Relaxed structures from a DFT study of B on Hf's site in HfZrO4 (P21)

They can include metastable forms and reference structures, such as a clean host or a free molecule. Learned potentials proposed many of the starting structures, and made any amorphous part.

A periodic cell (BHf31O128Zr32, charge +3), relaxed in r2SCAN:
192
Lattice="10.1016 -10.1551 -0.0009 -10.1016 -10.1551 0.0009 -10.097 0 -10.5312" pbc="T T T"
Hf -13.942 -15.263 -10.361
Hf -8.918 -15.242 -10.362
Hf -3.929 -10.113 -10.363
Hf -13.993 -10.152 -10.348
Hf -8.94 -10.14 -10.344
Hf -13.962 -5.03 -10.346
Hf -8.929 -5.021 -10.349
B 0.162 -10.438 -10.011
O -18.305 -10.425 -9.919
O -7.901 -17.132 -9.825
O -7.913 -11.952 -9.816
O -12.942 -11.911 -9.823
O -2.869 -11.896 -9.79
O -12.963 -6.851 -9.814
O -2.844 -6.862 -9.809
O -7.901 -6.79 -9.815
O -7.889 -1.653 -9.736
O -0.206 -9.141 -9.52
O -10.335 -8.873 -9.351
O -5.205 -3.813 -9.353
O -10.3 -14.006 -9.327
O -5.248 -13.937 -9.311
O -15.44 -8.882 -9.323
O -5.276 -8.857 -9.33
O -10.281 -3.77 -9.284
O -10.279 -16.617 -9.115
O -5.223 -16.46 -9.131
O -15.342 -11.443 -9.144
O -10.279 -11.434 -9.087
O -5.268 -11.404 -9.116
O -10.289 -6.313 -9.13
O -5.237 -6.331 -9.115
O -0.173 -11.413 -8.996
O -7.88 -4.22 -8.656
O -7.973 -19.886 -8.612
O -12.975 -14.523 -8.604
O -7.952 -14.548 -8.603
O -2.872 -14.468 -8.626
O -13.045 -9.448 -8.599
O -7.953 -9.415 -8.61
O -2.914 -9.422 -8.597
Zr -8.913 -17.791 -8.067
Zr -13.931 -12.717 -8.064
Zr -3.902 -12.659 -8.054
Zr -8.939 -7.593 -8.059
Zr -3.886 -7.585 -8.06
Zr -8.919 -12.699 -8.048
Zr -13.951 -7.596 -8.047
Zr -8.921 -2.551 -7.902
Zr -11.278 -15.252 -7.736
Zr -6.243 -15.202 -7.719
Zr -16.191 -10.201 -7.651
Zr -11.3 -10.145 -7.72
Zr -6.261 -10.127 -7.727
Zr -11.298 -5.063 -7.721
Zr -6.228 -5.056 -7.732
Zr -1.295 -10.15 -7.642
O -7.234 -17.067 -7.219
O -12.251 -12.001 -7.174
O -7.228 -11.978 -7.165
O -12.274 -6.891 -7.186
O -7.229 -6.872 -7.184
O -2.174 -6.9 -7.159
O -2.18 -11.977 -7.148
O -7.183 -1.831 -7.148
O -9.925 -13.978 -6.67
O -4.863 -13.96 -6.667
O -9.932 -8.885 -6.703
O -4.887 -8.876 -6.677
O 0.138 -8.89 -6.73
O -4.871 -3.802 -6.666
O -14.944 -8.875 -6.632
O -9.931 -3.818 -6.633
O -9.885 -16.52 -6.489
O -4.886 -16.496 -6.469
O -14.928 -11.422 -6.451
O -4.863 -11.415 -6.467
O -9.913 -6.34 -6.46
O -4.867 -6.332 -6.453
O -9.918 -11.426 -6.386
O 0.172 -11.435 -6.394
O 2.788 -9.373 -6.103
O -7.258 -14.479 -5.976
O -2.206 -14.492 -5.96
O -12.311 -9.403 -5.977
O -7.282 -4.308 -5.975
O -2.197 -4.346 -5.965
O -7.273 -9.388 -5.937
O -2.22 -9.387 -5.924
Hf -6.203 -12.711 -5.452
Hf -6.231 -17.766 -5.435
Hf -11.284 -12.713 -5.414
Hf -1.188 -12.706 -5.384
Hf -11.271 -7.615 -5.428
Hf -6.237 -7.596 -5.436
Hf -1.178 -7.589 -5.429
Hf -6.218 -2.552 -5.399
Hf -8.936 -15.241 -5.124
Hf -3.871 -15.248 -5.092
Hf -8.929 -10.153 -5.068
Hf -13.956 -10.135 -5.059
Hf -3.893 -10.142 -5.109
Hf 1.168 -10.15 -5.084
Hf -8.931 -5.084 -5.072
Hf -3.875 -5.086 -5.082
O -2.862 -17.039 -4.564
O 2.198 -6.865 -4.576
O -7.797 -11.888 -4.493
O -2.837 -11.926 -4.548
O 2.22 -11.915 -4.545
O -2.865 -6.891 -4.535
O -7.891 -6.843 -4.55
O -2.803 -1.754 -4.526
O -5.239 -13.97 -4.065
O -10.277 -8.894 -4.137
O -5.249 -8.892 -4.095
O -0.209 -8.873 -4.087
O 4.822 -8.89 -4.077
O -5.238 -3.818 -4.055
O -0.164 -3.799 -4.072
O -0.183 -13.945 -4.038
O -5.236 -16.509 -3.856
O -0.206 -16.488 -3.855
O -5.195 -11.451 -3.887
O 4.885 -11.427 -3.851
O -0.191 -6.325 -3.877
O -0.178 -11.402 -3.827
O -5.231 -6.36 -3.833
O -10.181 -11.427 -3.7
O -7.92 -14.507 -3.38
O -2.878 -14.508 -3.356
O 2.157 -9.415 -3.375
O -2.877 -4.348 -3.351
O -2.898 -19.563 -3.344
O 2.166 -14.507 -3.331
O -2.951 -9.461 -3.309
O -7.932 -9.406 -3.224
Zr -3.872 -17.758 -2.777
Zr -8.815 -12.743 -2.809
Zr -3.803 -12.702 -2.803
Zr 1.179 -12.663 -2.777
Zr -8.935 -7.57 -2.785
Zr -3.863 -7.624 -2.785
Zr 1.17 -7.589 -2.802
Zr -3.858 -2.523 -2.777
Zr -6.21 -10.233 -2.629
Zr -6.216 -15.238 -2.474
Zr -1.197 -10.127 -2.463
Zr 3.849 -10.143 -2.471
Zr -6.241 -5.068 -2.467
Zr -1.171 -5.022 -2.478
Zr -1.17 -15.194 -2.442
Zr -11.31 -10.126 -2.449
O -2.221 -16.958 -1.887
O -2.138 -11.966 -1.905
O 2.885 -11.98 -1.901
O -2.16 -6.869 -1.938
O 2.857 -6.864 -1.918
O -2.143 -1.854 -1.891
O -7.275 -11.844 -1.784
O -7.217 -6.911 -1.842
O -10.134 -8.702 -1.608
O -4.879 -13.945 -1.409
O 0.202 -13.924 -1.372
O -5.211 -8.903 -1.361
O 5.165 -8.862 -1.416
O 0.132 -8.838 -1.412
O -4.872 -3.797 -1.39
O 0.17 -3.649 -1.379
O -4.895 -16.481 -1.186
O 0.18 -16.441 -1.185
O -4.827 -11.42 -1.237
O 0.176 -11.379 -1.176
O 5.238 -11.407 -1.188
O -4.798 -6.323 -1.196
O 0.189 -6.258 -1.207
O 2.869 -14.524 -0.668
O -2.216 -14.432 -0.703
O 2.797 -9.381 -0.714
O -2.318 -9.319 -0.735
O 7.77 -9.325 -0.739
O -2.195 -4.341 -0.701
O 2.807 -4.225 -0.746
O -0.092 -0.893 -0.724
Hf -1.188 -17.79 -0.231
Hf -6.115 -12.715 -0.21
Hf 3.864 -12.678 -0.157
Hf -1.185 -7.565 -0.182
Hf 3.837 -7.596 -0.164
Hf -1.16 -12.681 -0.146
Hf -6.132 -7.446 -0.112
Hf -1.265 -2.565 -0.108

A periodic cell (BHf31O128Zr32, atomic moments summing to 0.9 μB), relaxed in r2SCAN:
192
Lattice="10.1016 -10.1551 -0.0009 -10.1016 -10.1551 0.0009 -10.097 0 -10.5312" pbc="T T T"
Hf -13.939 -15.261 -10.364
Hf -8.931 -15.213 -10.361
Hf -8.924 -10.145 -10.364
Hf -3.891 -10.147 -10.351
Hf -13.969 -5.062 -10.357
Hf -8.915 -5.07 -10.369
Hf -13.969 -10.152 -10.346
B -17.836 -10.247 -9.961
O -17.897 -11.644 -9.88
O -7.889 -17.024 -9.82
O -7.901 -11.951 -9.84
O -2.9 -11.973 -9.839
O -12.929 -11.935 -9.826
O -12.946 -6.869 -9.821
O -2.833 -6.889 -9.827
O -7.879 -6.838 -9.817
O -5.202 -3.811 -9.356
O -5.247 -13.964 -9.334
O -10.291 -13.931 -9.331
O -15.336 -8.879 -9.296
O -10.294 -8.871 -9.341
O -5.266 -8.872 -9.331
O -10.265 -3.832 -9.331
O -0.361 -8.77 -9.153
O -5.229 -16.501 -9.132
O -10.247 -16.443 -9.133
O -0.275 -11.517 -9.082
O -15.301 -11.428 -9.106
O -10.274 -11.404 -9.127
O -5.261 -11.419 -9.127
O -10.267 -6.34 -9.123
O -5.216 -6.342 -9.12
O -7.887 -19.711 -8.75
O -7.88 -4.233 -8.671
O -12.974 -14.526 -8.611
O -7.939 -14.508 -8.61
O -2.882 -14.517 -8.608
O -2.953 -9.497 -8.579
O -12.988 -9.438 -8.603
O -7.941 -9.44 -8.611
Zr -8.975 -17.785 -8.122
Zr -13.935 -12.702 -8.066
Zr -8.913 -12.673 -8.068
Zr -3.876 -12.674 -8.055
Zr -13.952 -7.595 -8.058
Zr -8.914 -7.605 -8.06
Zr -3.85 -7.618 -8.065
Zr -8.955 -2.473 -8.064
Zr -1.15 -10.131 -7.777
Zr -11.27 -15.217 -7.728
Zr -6.252 -15.238 -7.735
Zr -11.276 -10.135 -7.732
Zr -6.231 -10.136 -7.73
Zr -11.276 -5.06 -7.731
Zr -6.23 -5.056 -7.748
Zr -16.245 -10.164 -7.641
O -7.21 -17.102 -7.203
O -12.248 -11.979 -7.181
O -7.209 -11.978 -7.185
O -2.187 -12.002 -7.166
O -12.248 -6.902 -7.19
O -7.213 -6.879 -7.19
O -2.159 -6.888 -7.178
O -7.205 -1.812 -7.187
O -9.914 -13.953 -6.666
O -4.874 -13.965 -6.674
O -9.919 -8.871 -6.686
O -4.876 -8.873 -6.663
O -9.908 -3.781 -6.689
O -4.872 -3.801 -6.683
O -14.924 -8.876 -6.63
O 0.244 -8.893 -6.632
O -9.902 -16.503 -6.483
O -4.857 -16.496 -6.468
O -9.896 -11.409 -6.465
O -4.864 -11.413 -6.453
O 0.194 -11.411 -6.465
O -9.899 -6.327 -6.463
O -4.853 -6.335 -6.458
O -14.94 -11.421 -6.448
O -7.253 -14.5 -5.969
O -2.189 -14.5 -5.961
O -12.291 -9.412 -5.96
O -7.258 -9.391 -5.961
O -2.192 -9.396 -5.97
O 2.863 -9.422 -5.996
O -7.252 -4.332 -5.974
O -2.202 -4.319 -5.963
Hf -6.23 -17.759 -5.441
Hf -11.263 -12.678 -5.43
Hf -6.219 -12.696 -5.444
Hf -1.181 -12.683 -5.446
Hf -11.271 -7.6 -5.437
Hf -6.221 -7.601 -5.431
Hf -1.172 -7.616 -5.44
Hf -6.23 -2.548 -5.432
Hf -8.935 -15.239 -5.106
Hf -3.873 -15.229 -5.099
Hf -13.962 -10.136 -5.068
Hf -8.925 -10.146 -5.099
Hf -3.868 -10.137 -5.104
Hf 1.167 -10.142 -5.093
Hf -8.924 -5.072 -5.09
Hf -3.865 -5.083 -5.094
O -2.854 -17.028 -4.57
O -7.886 -11.944 -4.569
O -2.849 -11.94 -4.56
O 2.209 -11.95 -4.567
O -7.892 -6.859 -4.558
O -2.847 -6.878 -4.555
O 2.198 -6.878 -4.57
O -2.832 -1.782 -4.545
O -5.243 -13.952 -4.072
O -0.186 -13.948 -4.073
O -10.277 -8.873 -4.115
O -5.249 -8.879 -4.067
O -0.204 -8.874 -4.053
O 4.84 -8.879 -4.064
O -5.232 -3.803 -4.065
O -0.189 -3.798 -4.07
O -5.234 -16.489 -3.864
O -0.192 -16.49 -3.862
O -10.272 -11.409 -3.873
O -0.178 -11.409 -3.867
O 4.881 -11.424 -3.857
O -0.18 -6.335 -3.864
O -5.232 -11.411 -3.848
O -5.223 -6.344 -3.847
O -7.944 -14.532 -3.357
O 2.16 -9.438 -3.355
O -2.904 -19.574 -3.342
O -2.89 -14.513 -3.35
O 2.167 -14.525 -3.339
O -7.95 -9.459 -3.295
O -2.905 -9.446 -3.335
O -2.882 -4.361 -3.339
Zr -3.869 -17.742 -2.786
Zr -8.902 -12.697 -2.826
Zr -3.85 -12.681 -2.804
Zr 1.184 -12.677 -2.803
Zr -8.94 -7.601 -2.782
Zr -3.873 -7.619 -2.785
Zr 1.18 -7.6 -2.799
Zr -3.855 -2.535 -2.799
Zr -6.233 -15.218 -2.476
Zr -1.184 -15.223 -2.456
Zr -6.252 -10.182 -2.476
Zr -11.282 -10.089 -2.48
Zr -1.183 -10.135 -2.47
Zr 3.869 -10.142 -2.471
Zr -6.237 -5.084 -2.458
Zr -1.176 -5.052 -2.452
O -2.194 -17.011 -1.907
O -7.194 -12.024 -1.937
O -2.153 -11.972 -1.924
O 2.894 -11.982 -1.922
O -7.197 -6.966 -1.894
O -2.161 -6.899 -1.92
O 2.88 -6.887 -1.918
O -2.106 -1.84 -1.897
O -10.06 -8.785 -1.525
O -4.867 -13.958 -1.414
O 0.187 -13.944 -1.403
O -4.936 -8.892 -1.387
O 0.174 -8.871 -1.404
O 5.217 -8.873 -1.405
O -4.866 -3.81 -1.41
O 0.195 -3.792 -1.393
O -10.037 -11.458 -1.291
O -4.872 -16.487 -1.196
O 0.205 -16.475 -1.194
O -4.846 -11.432 -1.185
O 0.197 -11.404 -1.205
O 5.255 -11.422 -1.207
O -4.851 -6.346 -1.183
O 0.196 -6.334 -1.199
O -2.2 -14.46 -0.701
O 2.859 -14.501 -0.701
O -2.222 -9.391 -0.706
O 2.838 -9.397 -0.709
O 7.863 -9.414 -0.697
O -2.194 -4.342 -0.684
O 2.846 -4.298 -0.713
O -7.248 -9.568 -0.511
Hf -1.134 -17.834 -0.159
Hf -6.175 -12.718 -0.188
Hf -1.163 -12.676 -0.172
Hf 3.88 -12.693 -0.169
Hf -1.175 -7.603 -0.171
Hf 3.876 -7.606 -0.169
Hf -6.209 -7.588 -0.127
Hf -1.188 -2.524 -0.079

A periodic cell (BHf31O128Zr32, charge +2, atomic moments summing to 0.9 μB), relaxed in r2SCAN:
192
Lattice="10.1016 -10.1551 -0.0009 -10.1016 -10.1551 0.0009 -10.097 0 -10.5312" pbc="T T T"
Hf -13.956 -15.276 -10.368
Hf -8.945 -15.192 -10.365
Hf -14.027 -10.158 -10.365
Hf -8.939 -10.144 -10.355
Hf -8.932 -5.072 -10.356
Hf -3.901 -10.145 -10.349
Hf -13.973 -5.041 -10.349
B -9.104 -1.097 -10.26
O -18.374 -9.899 -10.111
O -8.036 -2.026 -9.925
O -7.921 -17.067 -9.804
O -7.91 -11.951 -9.834
O -2.852 -11.955 -9.825
O -12.97 -11.917 -9.84
O -12.973 -6.874 -9.824
O -7.913 -6.874 -9.839
O -2.844 -6.886 -9.82
O -10.303 -13.914 -9.326
O -5.246 -13.949 -9.328
O -15.473 -8.887 -9.322
O -10.338 -8.879 -9.342
O -5.273 -8.881 -9.338
O -10.306 -3.8 -9.299
O -5.234 -3.832 -9.348
O -15.398 -11.448 -9.179
O -0.012 -11.397 -9.197
O -5.232 -16.471 -9.134
O -10.276 -16.402 -9.13
O -10.288 -11.401 -9.111
O -5.249 -11.424 -9.129
O -0.392 -8.729 -9.113
O -5.227 -6.359 -9.115
O -10.298 -6.34 -9.135
O -8.071 -19.804 -8.778
O -12.996 -14.509 -8.614
O -7.956 -14.512 -8.605
O -2.892 -14.523 -8.616
O -13.063 -9.46 -8.608
O -2.953 -9.504 -8.569
O -7.958 -9.443 -8.606
O -7.941 -4.407 -8.593
Zr -9.036 -17.685 -8.07
Zr -13.959 -12.704 -8.085
Zr -8.927 -12.667 -8.06
Zr -3.866 -12.674 -8.054
Zr -13.954 -7.597 -8.052
Zr -8.932 -7.604 -8.064
Zr -3.852 -7.624 -8.063
Zr -8.896 -2.61 -7.962
Zr -1.151 -10.104 -7.754
Zr -11.301 -15.183 -7.719
Zr -6.264 -15.218 -7.722
Zr -16.226 -10.182 -7.672
Zr -11.308 -10.139 -7.728
Zr -6.244 -10.14 -7.74
Zr -11.295 -5.074 -7.731
Zr -6.215 -5.091 -7.727
O -7.229 -17.085 -7.205
O -12.261 -12.004 -7.19
O -7.218 -11.977 -7.173
O -2.112 -12.006 -7.233
O -12.27 -6.912 -7.188
O -7.217 -6.914 -7.179
O -2.171 -6.872 -7.16
O -7.174 -1.842 -7.231
O -4.877 -13.967 -6.68
O -9.922 -13.944 -6.658
O -9.931 -8.884 -6.69
O -4.883 -8.883 -6.675
O -4.866 -3.8 -6.668
O -14.944 -8.882 -6.648
O 0.235 -8.872 -6.622
O -9.924 -3.831 -6.645
O -9.916 -16.479 -6.481
O -4.876 -16.504 -6.473
O -14.948 -11.401 -6.486
O -4.842 -11.424 -6.486
O 0.208 -11.426 -6.486
O -9.913 -6.347 -6.458
O -9.92 -11.405 -6.416
O -4.866 -6.341 -6.444
O 2.823 -9.433 -6.1
O -7.26 -14.486 -5.969
O -2.21 -14.488 -5.973
O -12.305 -9.413 -5.968
O -2.173 -9.389 -5.987
O -7.272 -4.313 -5.97
O -7.259 -9.412 -5.931
O -2.205 -4.324 -5.945
Hf -6.241 -17.77 -5.454
Hf -6.213 -12.706 -5.459
Hf -11.276 -12.688 -5.412
Hf -1.171 -12.695 -5.447
Hf -11.265 -7.62 -5.425
Hf -6.236 -7.613 -5.431
Hf -1.176 -7.598 -5.428
Hf -6.221 -2.557 -5.424
Hf -8.931 -15.22 -5.093
Hf -3.877 -15.246 -5.104
Hf -8.925 -10.157 -5.071
Hf -13.96 -10.137 -5.062
Hf -3.847 -10.145 -5.149
Hf 1.156 -10.145 -5.097
Hf -8.932 -5.09 -5.074
Hf -3.876 -5.086 -5.083
O -2.855 -17.04 -4.572
O -2.826 -11.941 -4.589
O 2.211 -11.945 -4.586
O 2.193 -6.87 -4.575
O -7.836 -11.911 -4.507
O -7.892 -6.86 -4.54
O -2.863 -6.894 -4.531
O -2.83 -1.769 -4.542
O -5.242 -13.97 -4.079
O -0.191 -13.95 -4.059
O -10.267 -8.885 -4.1
O -5.229 -8.903 -4.102
O -0.225 -8.878 -4.052
O 4.839 -8.895 -4.079
O -5.243 -3.813 -4.062
O -0.184 -3.792 -4.061
O -5.238 -16.512 -3.873
O -0.199 -16.494 -3.852
O -5.184 -11.452 -3.923
O -0.174 -11.404 -3.874
O 4.883 -11.433 -3.866
O -0.183 -6.335 -3.875
O -10.229 -11.417 -3.764
O -5.231 -6.364 -3.829
O -7.939 -14.503 -3.353
O -2.89 -14.53 -3.354
O 2.165 -9.433 -3.391
O -2.868 -19.576 -3.334
O 2.158 -14.52 -3.331
O -2.939 -9.468 -3.337
O -2.887 -4.354 -3.341
O -7.929 -9.439 -3.212
Zr -3.868 -17.75 -2.787
Zr -8.89 -12.697 -2.765
Zr -3.819 -12.713 -2.818
Zr 1.176 -12.673 -2.804
Zr -8.943 -7.588 -2.763
Zr -3.879 -7.639 -2.788
Zr 1.173 -7.613 -2.798
Zr -3.852 -2.526 -2.787
Zr -6.187 -10.252 -2.641
Zr -6.236 -15.246 -2.489
Zr -1.195 -10.141 -2.477
Zr 3.864 -10.149 -2.474
Zr -6.245 -5.071 -2.467
Zr -1.179 -5.07 -2.484
Zr -1.184 -15.219 -2.444
Zr -11.28 -10.112 -2.429
O -2.205 -17.005 -1.896
O -2.14 -11.986 -1.939
O 2.889 -11.991 -1.926
O -7.195 -11.934 -1.878
O -2.175 -6.898 -1.934
O 2.878 -6.913 -1.938
O -2.098 -1.84 -1.903
O -7.223 -6.928 -1.843
O -10.055 -8.775 -1.504
O -4.885 -13.961 -1.42
O 0.188 -13.932 -1.386
O -5.207 -8.909 -1.359
O 0.138 -8.876 -1.403
O 5.214 -8.884 -1.412
O -4.869 -3.806 -1.407
O 0.168 -3.798 -1.404
O -4.826 -11.428 -1.252
O -4.883 -16.498 -1.199
O 0.191 -16.459 -1.184
O 0.178 -11.396 -1.198
O 5.253 -11.425 -1.204
O -4.821 -6.335 -1.19
O 0.184 -6.333 -1.205
O -9.772 -11.421 -0.989
O 2.874 -14.521 -0.68
O -2.22 -14.45 -0.699
O -2.323 -9.354 -0.745
O 2.82 -9.409 -0.725
O 7.872 -9.418 -0.676
O 2.842 -4.35 -0.724
O -2.203 -4.343 -0.703
Hf -1.144 -17.816 -0.158
Hf -6.172 -12.752 -0.216
Hf -1.179 -12.671 -0.166
Hf 3.871 -12.689 -0.166
Hf -1.194 -7.599 -0.179
Hf 3.856 -7.619 -0.174
Hf -1.241 -2.589 -0.159
Hf -6.172 -7.447 -0.101

A periodic cell (BHf15O64Zr16, charge +3), relaxed in r2SCAN:
96
Lattice="-0.0046 0 10.5321 10.0993 0 5.2652 -0.0023 10.1551 5.266" pbc="T T T"
O 2.045 0.518 1.837
Zr 1.104 2.549 2.417
O 2.885 3.199 3.269
O 5.237 1.269 3.827
O 0.176 1.311 3.888
O 0.227 6.44 3.851
O 0.221 3.876 4.016
O 2.796 0.784 4.458
O 7.871 0.785 4.539
Hf 3.84 2.572 5.056
Hf 6.232 0.027 5.379
Hf 1.159 5.148 5.352
Hf 1.177 0.07 5.479
B 0.673 9.562 5.548
O 7.27 3.247 5.985
O 2.242 3.424 5.98
O 2.282 7.299 6.231
O 4.822 1.244 6.379
O 4.929 6.287 6.438
O 9.688 1.384 6.619
O 4.918 3.763 6.681
O 0.002 9.008 6.651
O 2.287 6.066 7.05
O 7.272 5.847 7.141
O 7.088 0.635 7.217
O 2.185 0.792 7.25
Zr 6.269 2.49 7.718
Zr 1.162 2.614 7.734
Zr 6.281 7.638 7.686
Zr 8.95 5.127 8.013
Zr 1.093 7.719 7.96
Zr 8.88 0.111 8.086
Zr 4.017 5.046 8.058
Zr 3.928 10.15 8.076
O 2.888 3.312 8.647
O 7.953 3.298 8.571
O 8.003 8.325 8.59
O 2.862 8.369 8.64
O 0.031 1.427 8.965
O 4.874 1.244 9.132
O 5.296 6.348 9.098
O 0.206 6.377 9.171
O 5.305 3.824 9.309
O 0.212 3.883 9.299
O 5.254 8.89 9.263
O 0.164 8.956 9.433
O 7.761 0.871 9.749
O 2.86 5.842 9.73
O 7.958 5.814 9.811
Hf 8.931 2.612 10.335
Hf 3.91 7.591 10.33
Hf 3.939 2.694 10.396
Hf 8.883 7.572 10.356
Hf 6.15 0.033 10.668
Hf 1.196 5.092 10.682
Hf 6.284 5.099 10.698
O 1.872 0.122 10.969
O 2.208 3.266 11.223
O 7.263 3.303 11.236
O 7.294 8.392 11.207
O 2.336 8.48 11.321
O 4.735 1.262 11.697
O 9.887 1.314 11.674
O 4.89 6.34 11.692
O 9.918 6.419 11.79
O 4.906 3.809 11.888
O 9.933 3.885 11.888
O 4.918 8.846 11.865
O 7.164 0.727 12.417
O 7.245 5.818 12.414
O 2.222 5.876 12.376
Zr 6.269 2.561 13.012
Zr 1.26 7.641 12.985
Zr 6.326 7.635 12.967
Zr 3.895 10.055 13.129
Zr 8.896 0.082 13.314
Zr 3.871 5.043 13.282
Zr 8.927 5.114 13.327
O 8.061 8.308 13.812
O 7.893 3.347 13.895
O 2.843 8.427 14.076
O 5.274 6.34 14.348
O 5.331 8.886 14.493
O 5.223 3.806 14.583
O 0.22 9.06 14.883
O 2.909 5.726 14.99
O 7.908 5.874 15.086
Hf 4.048 7.502 15.517
Hf 8.984 2.518 15.604
Hf 8.896 7.631 15.675
Hf 6.294 4.997 15.944
O 7.248 8.447 16.475
O 9.955 6.402 16.987
O 4.795 8.851 17.112
O 9.961 3.883 17.161
O 10.003 8.931 17.314

A periodic cell (BHf31O128Zr32, charge +3), relaxed in r2SCAN:
192
Lattice="10.1016 -10.1551 -0.0009 -10.1016 -10.1551 0.0009 -10.097 0 -10.5312" pbc="T T T"
Hf -13.909 -15.315 -10.364
Hf -8.936 -15.208 -10.36
Hf -14.032 -10.163 -10.372
Hf -8.942 -10.137 -10.353
Hf -3.916 -10.141 -10.361
Hf -13.978 -5.049 -10.351
Hf -8.958 -5.036 -10.432
B -9.428 -0.636 -10.238
O -18.331 -10.069 -10.087
O -7.915 -17.077 -9.817
O -12.976 -11.928 -9.845
O -7.902 -11.931 -9.819
O -2.847 -11.941 -9.818
O -12.962 -6.864 -9.816
O -2.835 -6.908 -9.812
O -7.88 -6.764 -9.804
O -7.841 -2.888 -9.56
O -5.245 -13.953 -9.329
O -10.293 -13.927 -9.326
O -15.453 -8.894 -9.336
O -10.336 -8.858 -9.341
O -5.283 -8.884 -9.344
O -5.19 -3.876 -9.335
O -10.305 -3.771 -9.254
O -15.418 -11.474 -9.199
O -0.402 -8.784 -9.152
O -10.269 -6.302 -9.151
O -5.229 -16.481 -9.141
O -10.264 -16.441 -9.133
O -10.289 -11.4 -9.103
O -5.252 -11.425 -9.125
O 0.004 -11.339 -9.138
O -5.196 -6.38 -9.098
O -8.055 -19.816 -8.682
O -7.825 -4.126 -8.743
O -12.974 -14.519 -8.606
O -7.945 -14.505 -8.612
O -2.893 -14.507 -8.624
O -13.058 -9.471 -8.617
O -2.981 -9.509 -8.563
O -7.952 -9.404 -8.613
Zr -9.007 -17.756 -8.097
Zr -13.939 -12.699 -8.089
Zr -8.925 -12.671 -8.059
Zr -3.872 -12.668 -8.053
Zr -13.957 -7.611 -8.051
Zr -8.934 -7.59 -8.064
Zr -3.843 -7.648 -8.056
Zr -9 -2.484 -7.813
Zr -11.274 -15.202 -7.724
Zr -6.261 -15.224 -7.729
Zr -16.265 -10.182 -7.7
Zr -11.307 -10.134 -7.723
Zr -6.254 -10.139 -7.743
Zr -1.215 -10.069 -7.702
Zr -11.308 -5.069 -7.736
Zr -6.092 -5.115 -7.687
O -7.229 -17.086 -7.215
O -12.259 -12 -7.184
O -7.232 -11.963 -7.151
O -2.11 -12.004 -7.224
O -12.264 -6.911 -7.202
O -2.167 -6.883 -7.165
O -7.227 -6.845 -7.178
O -7.225 -1.815 -7.176
O -4.872 -13.966 -6.679
O -9.914 -13.946 -6.657
O -14.961 -8.89 -6.663
O -9.932 -8.877 -6.691
O -4.907 -8.876 -6.671
O -4.834 -3.808 -6.654
O 0.199 -8.869 -6.609
O -9.925 -3.825 -6.622
O -9.905 -16.488 -6.484
O -4.87 -16.507 -6.483
O -14.962 -11.424 -6.493
O -4.848 -11.42 -6.477
O -9.911 -6.333 -6.472
O -9.917 -11.406 -6.399
O 0.144 -11.39 -6.418
O -4.851 -6.338 -6.443
O 2.809 -9.412 -6.08
O -7.257 -14.483 -5.974
O -2.211 -14.488 -5.975
O -12.319 -9.405 -5.977
O -2.226 -9.36 -5.975
O -7.284 -4.311 -6.044
O -7.278 -9.385 -5.941
O -2.187 -4.338 -5.937
Hf -6.241 -17.775 -5.465
Hf -6.204 -12.713 -5.46
Hf -11.28 -12.694 -5.412
Hf -1.206 -12.705 -5.4
Hf -11.267 -7.615 -5.435
Hf -6.246 -7.613 -5.424
Hf -1.17 -7.581 -5.424
Hf -6.226 -2.551 -5.42
Hf -3.876 -15.258 -5.108
Hf -8.931 -15.228 -5.112
Hf -13.979 -10.146 -5.085
Hf -8.932 -10.144 -5.066
Hf -3.886 -10.134 -5.129
Hf 1.16 -10.125 -5.071
Hf -8.921 -5.092 -5.07
Hf -3.854 -5.085 -5.059
O -2.849 -17.042 -4.574
O -2.846 -11.927 -4.583
O 2.201 -11.941 -4.579
O 2.2 -6.864 -4.571
O -7.794 -11.88 -4.455
O -7.895 -6.858 -4.543
O -2.865 -6.89 -4.521
O -2.831 -1.771 -4.542
O -5.234 -13.981 -4.079
O -0.187 -13.953 -4.053
O -10.282 -8.888 -4.11
O -5.258 -8.909 -4.091
O 4.83 -8.904 -4.086
O -5.244 -3.818 -4.067
O -0.176 -3.79 -4.058
O -0.234 -8.872 -4.045
O -5.221 -16.531 -3.884
O -0.195 -16.492 -3.864
O -5.2 -11.463 -3.903
O 4.871 -11.434 -3.869
O -0.182 -6.328 -3.878
O -0.183 -11.405 -3.849
O -5.232 -6.372 -3.833
O -10.215 -11.42 -3.745
O -7.926 -14.483 -3.373
O -2.87 -14.52 -3.37
O 2.178 -14.509 -3.355
O 2.152 -9.434 -3.373
O -2.894 -19.589 -3.346
O -2.952 -9.474 -3.33
O -2.884 -4.348 -3.334
O -7.94 -9.434 -3.209
Zr -3.863 -17.765 -2.79
Zr -8.86 -12.703 -2.792
Zr -3.801 -12.711 -2.827
Zr 1.178 -12.669 -2.796
Zr -8.951 -7.585 -2.762
Zr -3.879 -7.647 -2.781
Zr 1.173 -7.612 -2.803
Zr -3.863 -2.518 -2.788
Zr -6.223 -10.278 -2.619
Zr -6.227 -15.283 -2.515
Zr -1.199 -10.135 -2.466
Zr 3.861 -10.143 -2.469
Zr -6.24 -5.077 -2.466
Zr -1.18 -5.058 -2.496
Zr -1.174 -15.22 -2.446
Zr -11.311 -10.109 -2.448
O 2.884 -6.947 -1.95
O -2.21 -16.998 -1.894
O -2.133 -11.988 -1.933
O 2.885 -11.979 -1.916
O -7.224 -6.921 -1.854
O -2.168 -6.886 -1.939
O -2.105 -1.857 -1.902
O -7.276 -11.92 -1.698
O -10.088 -8.762 -1.532
O -4.84 -13.99 -1.429
O 0.196 -13.93 -1.385
O -5.229 -8.932 -1.368
O 0.131 -8.858 -1.397
O 5.207 -8.887 -1.411
O -4.859 -3.812 -1.403
O 0.186 -3.743 -1.392
O -4.802 -11.448 -1.28
O -4.877 -16.513 -1.195
O 0.196 -16.457 -1.193
O 0.178 -11.386 -1.187
O 5.249 -11.427 -1.203
O -4.817 -6.351 -1.191
O 0.192 -6.302 -1.217
O 0.215 -1.137 -0.9
O 2.899 -4.456 -0.788
O -2.199 -14.461 -0.696
O 2.87 -14.513 -0.689
O 2.809 -9.389 -0.716
O 7.851 -9.412 -0.688
O -2.339 -9.332 -0.746
O -2.183 -4.36 -0.696
Hf -6.067 -12.833 -0.26
Hf -1.139 -17.813 -0.17
Hf -1.167 -12.675 -0.162
Hf 3.866 -12.691 -0.162
Hf -1.2 -7.587 -0.181
Hf 3.848 -7.605 -0.168
Hf -6.174 -7.464 -0.11
Hf -1.265 -2.607 -0.138
